Relaxed surfaces of ZrMo2O8 (P-31c)

Miller indices refer to the conventional cell with roughly a = 10.4 Å, c = 12.1 Å. A slab's termination, or an adsorbate's site, needn't be the most stable one. Unless it was free, the lattice is the bulk crystal's, which may come from another functional.

A (20-21) slab (36 Mo, 144 O and 18 Zr atoms), relaxed in r2SCAN+D4 with the first 95 atoms held:
198
Lattice="10.1553 0 0 5.0776 24.928 0 0 0 30.0806" pbc="T T F"
O 12.208 17.628 12.031
O 5.94 13.45 12.223
O 3.373 1.228 12.301
O 11.868 9.684 12.294
O 11.043 13.99 12.39
O 8.102 18.606 12.399
O 9.283 22.426 12.436
O 14.365 22.674 12.497
Zr 5.078 2.353 12.701
Mo 3.27 10.469 12.685
Mo 11.963 19.166 12.718
O 11.024 6.961 12.905
O 5.95 7.209 12.967
O 7.13 11.029 13.004
O 4.19 15.645 13.013
O 6.782 3.479 13.102
O 13.52 19.951 13.109
O 9.293 16.185 13.18
Mo 8.474 3.953 13.439
O 3.025 12.007 13.372
O 0.868 0.492 13.533
Mo 6.885 12.638 13.503
Zr 5.078 21.064 13.49
O 5.95 0.719 13.651
O 9.33 9.142 13.733
O 8.442 13.486 13.727
O 4.245 9.452 13.788
O 1.645 4.456 13.91
O 6.808 22.147 13.895
Mo 8.566 22.409 14.075
Zr 10.155 14.573 14.176
O 11.018 18.931 14.215
O 8.51 5.433 14.278
Mo 1.681 6.122 14.257
O 3.373 6.7 14.316
O 9.33 2.676 14.351
O 5.966 19.447 14.446
O 4.245 2.947 14.515
O 11.535 22.947 14.452
O 11.886 15.654 14.587
Mo 3.488 15.97 14.624
O 6.457 16.623 14.697
Zr 5.078 7.81 14.759
O 8.776 23.925 14.82
Mo 11.745 24.578 14.893
O 13.502 24.893 14.93
O 5.91 12.673 15.003
O 3.698 17.6 15.066
O 9.267 21.101 15.071
O 6.782 8.92 15.202
O 11.801 10.187 15.239
O 10.98 12.943 15.166
Zr 10.155 1.046 15.342
Mo 8.474 9.498 15.261
O 14.371 21.617 15.302
Mo 6.667 18.139 15.442
O 8.51 11.164 15.608
O 8.425 18.4 15.623
O 5.91 6.167 15.729
O 1.713 2.134 15.79
O 10.98 6.478 15.785
O 4.206 14.901 15.867
Mo 3.27 2.981 16.015
O 9.287 15.127 15.985
Zr 10.155 19.484 16.027
O 7.13 3.613 16.145
Mo 11.836 11.667 16.079
O 5.94 24.363 16.338
O 3.373 12.14 16.416
O 11.868 20.597 16.408
O 3.025 4.59 16.514
O 11.043 24.903 16.504
O 4.206 8.411 16.551
O 9.287 8.659 16.612
Mo 6.885 5.151 16.833
Zr 5.078 13.266 16.816
Mo 13.426 21.381 16.799
O 11.024 17.873 17.02
O 9.267 1.63 17.128
O 5.95 18.121 17.081
O 7.13 21.942 17.118
O 8.442 5.935 17.224
O 6.782 14.392 17.216
O 4.215 2.169 17.295
O 13.18 22.919 17.487
Zr 10.155 7.048 17.605
O 11.024 11.405 17.647
Mo 8.474 14.865 17.553
Mo 6.885 23.551 17.617
O 5.95 11.631 17.765
O 9.33 20.054 17.847
O 8.442 24.398 17.842
O 4.245 20.365 17.903
O 1.731 8.132 18.01
O 11.801 15.368 18.024
O 11.139 8.613 7.315
O 6.032 2.228 8.065
O 2.375 6.459 8.217
O 9.351 11.577 8.503
Mo 1.957 8.069 8.575
O 3.526 9.144 8.628
O 5.85 21.017 8.93
O 4.444 4.567 9.057
O 6.604 10.822 9.137
O 7.326 0.127 9.164
O 8.601 2.795 9.308
Mo 6.978 1.786 9.381
O 10.966 13.995 9.548
Zr 5.114 9.648 9.634
Mo 8.322 11.295 9.803
O 6.981 18.717 9.768
O 8.585 21.199 9.905
O 14.673 23.569 9.879
O 1.621 4.397 9.962
O 6.143 8.034 10.107
O 11.107 8.085 10.123
Mo 6.86 20.378 10.114
Zr 10.214 3.281 10.297
Mo 3.426 4.907 10.351
O 3.482 14.473 10.545
O 9.479 17.139 10.533
O 8.189 12.746 10.698
O 11.861 22.862 10.739
O 0.935 1.582 10.79
O 3.671 6.554 10.831
O 12.266 11.918 10.774
Mo 11.959 13.616 10.845
Zr 10.209 21.796 10.828
O 5.977 1.949 10.916
O 6.671 5.303 10.948
O 9.042 9.986 10.872
Mo 13.571 23.642 11.149
O 4.439 10.499 11.273
O 6.761 16.168 11.298
Mo 6.776 6.921 11.409
Zr 5.161 15.053 11.418
O 7.088 23.886 11.411
O 11.018 20.138 11.51
O 8.501 7.267 11.583
O 8.469 0.336 11.73
O 3.992 3.863 11.733
O 6 20.573 11.74
Zr 10.161 8.579 11.825
Mo 8.396 17.023 11.819
O 9.391 4.131 11.887
Mo 1.782 0.519 12.006
Mo 3.442 8.591 18.156
O 5.819 4.986 18.293
O 8.37 16.353 18.331
Zr 5.068 0.53 18.385
Mo 11.816 17.034 18.45
O 6.755 1.789 18.634
Mo 8.484 2.147 18.649
O 11.169 5.513 18.566
O 6.196 8.959 18.595
O 4.134 13.721 18.564
O 9.284 13.662 18.649
O 3.411 10.198 18.665
Zr 5.054 18.777 18.696
O 13.574 17.7 18.821
O 8.599 3.815 18.896
O 5.729 23.666 19.026
O 1.377 2.715 19.148
Mo 6.588 10.573 19.113
Zr 10.12 12.017 19.286
O 11.177 23.99 19.335
O 4.051 7.436 19.438
O 9.174 7.463 19.359
O 8.431 11 19.404
Mo 8.367 20.409 19.373
O 6.687 19.513 19.54
O 12.16 21.242 19.537
O 8.11 22.109 19.567
Mo 1.588 4.303 19.799
O 10.798 17.264 19.768
Zr 4.978 5.778 19.903
O 4.086 1.003 20.077
O 9.153 1.215 20.07
Mo 3.148 13.779 20.135
O 11.683 12.744 20.218
O 3.4 4.683 20.253
Mo 11.966 22.713 20.394
O 5.657 10.962 20.454
O 12.998 15.408 20.526
Zr 4.99 24.489 20.643
O 9.297 19.926 20.679
O 6.606 6.289 20.87
Mo 8.133 7.435 20.877
O 10.73 4.459 21.134
O 7.595 9.034 21.133
O 13.646 23.301 21.065
O 4.133 13.215 21.372
O 6.603 24.915 21.646
Mo 3.142 0.996 21.666
O 10.961 22.408 21.705
O 2.746 2.601 22.043
O 9.103 7.039 22.192
O 4.148 0.43 22.893

A (20-21) slab (60 Mo, 240 O and 30 Zr atoms), relaxed in r2SCAN+D4 with the first 95 atoms held:
330
Lattice="10.1553 0 0 5.0776 24.928 0 0 0 38.3098" pbc="T T F"
O 7.13 3.613 16.145
O 5.94 24.363 16.338
O 3.373 12.14 16.416
O 11.868 20.597 16.408
O 3.025 4.59 16.514
O 11.043 24.903 16.504
O 4.206 8.411 16.551
O 9.287 8.659 16.612
Mo 6.885 5.151 16.833
Zr 5.078 13.266 16.816
Mo 13.426 21.381 16.799
O 11.024 17.873 17.02
O 9.267 1.63 17.128
O 5.95 18.121 17.081
O 7.13 21.942 17.118
O 8.442 5.935 17.224
O 6.782 14.392 17.216
O 4.215 2.169 17.295
O 13.18 22.919 17.487
Zr 10.155 7.048 17.605
O 11.024 11.405 17.647
Mo 8.474 14.865 17.553
Mo 6.885 23.551 17.617
O 5.95 11.631 17.765
O 9.33 20.054 17.847
O 8.442 24.398 17.842
O 4.245 20.365 17.903
O 1.731 8.132 18.01
O 11.801 15.368 18.024
Mo 3.488 8.393 18.19
Zr 5.078 0.558 18.29
O 5.94 4.915 18.33
O 8.51 16.346 18.393
Mo 11.836 17.035 18.371
O 13.528 17.612 18.431
O 9.33 13.589 18.466
O 11.043 5.431 18.561
O 6.457 8.932 18.566
O 4.245 13.859 18.629
O 6.808 1.639 18.702
Mo 8.566 1.954 18.739
O 1.379 2.607 18.812
O 3.698 9.909 18.935
Zr 5.078 18.722 18.873
Mo 6.667 10.563 19.008
O 8.425 10.878 19.045
O 5.91 23.586 19.117
O 8.776 3.585 19.18
O 4.19 7.086 19.186
O 6.782 19.832 19.316
O 10.98 23.856 19.281
O 9.293 7.601 19.417
Mo 8.474 20.41 19.375
O 11.801 21.099 19.354
Zr 10.155 11.959 19.456
Mo 1.589 4.124 19.557
O 3.347 4.385 19.737
O 8.51 22.076 19.722
O 5.91 17.08 19.844
O 11.868 13.046 19.905
O 10.98 17.391 19.899
O 9.283 0.885 19.981
O 4.209 1.112 20.099
Zr 5.078 5.468 20.142
Mo 3.27 13.894 20.129
Mo 11.836 22.58 20.193
O 7.13 14.526 20.26
O 6.791 6.581 20.523
O 11.018 10.347 20.452
O 13.528 23.053 20.53
O 5.966 10.887 20.619
O 13.18 15.503 20.628
O 4.206 19.323 20.666
O 9.287 19.571 20.727
Mo 8.348 7.366 20.914
Mo 6.885 16.063 20.947
Zr 5.078 24.179 20.931
O 5.946 3.858 21.135
O 0.872 4.106 21.196
O 2.053 7.927 21.233
O 9.267 12.542 21.242
O 1.705 0.377 21.331
O 8.442 16.848 21.338
O 4.215 13.082 21.409
O 8.102 8.904 21.601
Mo 3.397 0.85 21.668
Mo 11.963 9.535 21.732
Zr 10.155 17.961 21.719
O 11.024 22.317 21.762
O 5.95 22.544 21.88
O 4.253 6.039 21.962
O 9.323 6.35 22.018
O 3.365 10.383 21.956
O 6.723 1.353 22.139
O 11.886 19.044 22.124
O 11.071 8.696 7.323
O 6.105 2.202 8.031
O 2.251 6.482 8.205
Mo 1.912 8.118 8.551
O 3.517 9.123 8.57
O 9.138 11.901 8.783
O 5.965 20.893 8.82
O 4.331 4.601 8.986
O 7.361 0.118 9.245
O 8.65 2.785 9.3
O 6.504 10.82 9.283
Mo 7.032 1.801 9.37
O 11.13 13.908 9.61
Zr 5.069 9.529 9.683
O 14.586 23.453 9.824
O 7.13 18.718 9.949
O 8.628 21.256 9.947
O 1.533 4.489 10.021
Mo 8.151 11.356 10.026
O 6.209 7.952 10.067
O 11.15 8.206 10.144
Mo 6.936 20.409 10.103
Mo 3.353 4.991 10.295
Zr 10.191 3.297 10.4
O 3.584 14.595 10.623
O 9.485 17.227 10.554
O 3.648 6.635 10.746
O 11.698 22.939 10.691
O 1.006 1.64 10.862
O 6.049 2.08 10.898
O 8.967 9.98 10.897
Mo 12.142 13.65 10.921
O 6.645 5.274 11.025
O 12.514 11.946 10.984
Zr 10.19 21.759 11.019
Mo 13.444 23.664 11.041
O 7.908 12.658 11.142
O 4.373 10.267 11.33
O 6.7 16.309 11.326
Mo 6.837 6.905 11.421
O 7.003 23.863 11.39
O 8.58 7.199 11.546
O 11.103 20.08 11.539
O 8.531 0.327 11.691
O 3.92 3.921 11.679
Zr 5.133 15.211 11.701
O 6.048 20.732 11.688
Zr 10.158 8.602 11.849
Mo 8.352 17.144 11.798
Mo 1.83 0.494 12.026
O 9.273 4.028 11.979
O 12.233 17.484 12.105
O 3.484 1.09 12.267
O 11.681 9.871 12.44
O 5.777 13.529 12.427
O 11.277 14.123 12.448
O 14.054 22.564 12.401
O 8.256 18.688 12.543
Zr 5.049 2.488 12.61
O 9.261 22.454 12.606
Mo 3.171 10.499 12.72
Mo 12.014 19.036 12.73
O 11.112 7.036 12.91
O 6.01 7.286 12.953
O 13.608 19.767 13.009
O 6.939 10.915 13.097
O 9.111 16.037 13.061
O 4.103 15.926 13.205
O 6.712 3.562 13.284
Zr 5.014 21.165 13.361
O 3.259 11.991 13.527
Mo 6.929 12.568 13.491
O 0.941 0.467 13.565
Mo 8.416 3.943 13.583
O 5.921 0.834 13.676
O 9.227 9.053 13.708
O 8.533 13.306 13.722
O 3.985 9.331 13.803
O 1.529 4.472 13.872
O 6.73 22.213 14.016
Zr 10.105 14.613 14.089
O 11.056 18.941 14.225
Mo 8.473 22.442 14.246
O 8.531 5.475 14.307
Mo 1.691 6.126 14.251
O 3.426 6.578 14.325
O 11.451 23.046 14.369
O 9.283 2.693 14.481
O 4.173 2.964 14.484
O 5.915 19.529 14.481
O 6.38 16.728 14.633
O 11.784 15.758 14.734
Zr 5.04 7.81 14.756
Mo 3.362 16.083 14.853
Mo 11.723 24.654 14.865
O 13.498 24.917 14.907
O 6.041 12.729 15.028
O 8.671 23.963 14.974
O 6.728 8.91 15.238
O 11.75 10.238 15.217
O 11.005 12.999 15.166
O 9.221 21.144 15.19
Mo 8.442 9.456 15.25
O 14.307 21.613 15.268
Zr 10.147 1.024 15.368
O 13.696 17.68 15.395
Mo 6.643 18.219 15.425
O 8.508 11.13 15.55
O 8.417 18.448 15.605
O 5.923 6.164 15.719
O 1.692 2.14 15.798
O 10.999 6.506 15.782
Mo 3.259 2.978 16.012
O 4.139 14.929 15.962
O 9.254 15.108 15.965
Mo 11.818 11.707 16.075
Zr 10.152 19.475 16.053
Mo 13.654 19.286 22.306
Zr 5.078 11.484 22.384
O 3.406 2.318 22.535
Mo 6.775 3.021 22.485
O 8.476 3.583 22.534
O 5.991 15.86 22.482
O 11.703 13.518 22.645
O 11.085 16.339 22.634
O 6.5 19.849 22.615
O 9.313 24.5 22.588
O 6.8 12.538 22.841
O 14.38 24.706 22.753
Mo 8.577 12.793 22.878
Zr 10.173 4.716 22.97
O 13.884 20.809 23.029
Mo 6.702 21.467 23.095
O 8.469 21.794 23.13
O 11.051 9.558 23.263
O 5.961 9.832 23.287
O 4.197 17.987 23.303
O 6.729 7.045 23.425
O 8.871 14.399 23.381
O 1.713 5.786 23.461
Mo 3.427 6.342 23.525
Mo 11.865 14.984 23.48
O 9.161 18.465 23.497
Zr 10.182 22.863 23.573
O 3.439 15.259 23.733
O 0.891 3.022 23.83
O 3.502 8 23.906
O 5.981 3.351 24.045
O 9.297 11.687 24.062
O 11.784 24.078 24.057
Mo 6.84 8.57 24.169
O 4.128 12.054 24.176
Zr 5.13 16.384 24.348
Mo 13.436 24.74 24.278
O 2.004 0.457 24.412
O 8.542 8.944 24.482
O 11.216 21.34 24.555
O 6.678 17.744 24.682
O 6.025 21.733 24.718
O 9.232 5.257 24.768
O 4.243 5.479 24.844
O 8.302 1.412 24.855
Mo 1.861 2.063 24.958
O 11.942 18.744 24.996
O 11.118 14.761 25.122
Mo 8.296 18.388 25.052
Zr 10.2 10.047 25.169
O 3.432 2.802 25.285
O 6.152 14.969 25.378
O 9.196 23.416 25.361
O 11.731 11.5 25.482
O 14.285 23.758 25.493
O 8.291 20.003 25.581
Mo 3.256 12.023 25.727
Mo 12.02 20.266 25.74
O 5.974 8.448 25.762
Zr 5.129 3.843 25.923
O 9.469 17.25 25.916
O 13.678 20.898 25.884
O 4.03 16.857 26.044
O 11.366 8.685 26.111
O 6.725 5.198 26.234
O 6.564 12.274 26.167
Mo 8.458 5.57 26.34
O 3.239 13.565 26.412
O 0.828 2.077 26.463
Zr 5.036 22.162 26.535
Zr 10.134 15.575 26.618
Mo 6.776 13.888 26.735
O 1.3 5.947 26.781
O 8.566 7.197 26.77
O 9.137 10.449 26.832
Mo 8.367 23.936 26.844
O 6.202 2.396 26.855
O 4.035 10.821 26.857
O 6.648 23.505 26.874
O 8.562 14.497 27.023
O 3.406 0.682 27.076
O 10.828 20.633 27.118
Zr 5.02 9.175 27.331
O 7.395 18.112 27.297
Mo 1.694 7.496 27.447
O 11.653 24.528 27.402
Mo 13.228 17.245 27.536
O 12.808 18.948 27.516
O 6.099 20.711 27.542
O 4.081 4.228 27.625
O 9.117 4.465 27.638
O 3.532 7.999 27.722
O 11.658 16.234 27.709
O 5.751 14.151 28.042
Mo 6.78 1.162 28.092
Zr 10.093 2.81 28.059
O 14.143 22.591 28.206
O 9.114 23.053 28.257
Mo 8.179 10.651 28.401
Mo 7.047 19.42 28.396
O 8.584 1.657 28.478
O 6.54 9.693 28.451
O 7.892 12.317 28.642
O 10.786 7.867 28.694
Zr 10.091 21.393 28.727
O 4.015 16.976 28.893
O 1.5 3.317 29.141
Mo 3.042 4.411 29.122
O 8.631 20.122 29.123
O 2.565 6.06 29.217
O 5.727 1.317 29.396
O 9.122 10.151 29.698
O 6.138 18.81 29.664
O 11.641 21.81 29.838
Mo 13.265 22.783 29.807
O 12.939 24.438 30.057
O 3.964 4.083 30.487
O 14.267 22.264 31.058
